Relaxed crystal structures

Ta5Mo4Co (P4/mmm), relaxed in PBEsol:
{"group": "P4/mmm", "cell": {"a": 3.182, "c": 15.665}, "sites": [["Ta", "1a", 0, 0, 0], ["Ta", "2g", 0, 0, 0.2049], ["Ta", "2g", 0, 0, 0.406], ["Mo", "2h", 0.5, 0.5, 0.1021], ["Mo", "2h", 0.5, 0.5, 0.3076], ["Co", "1d", 0.5, 0.5, 0.5]]}
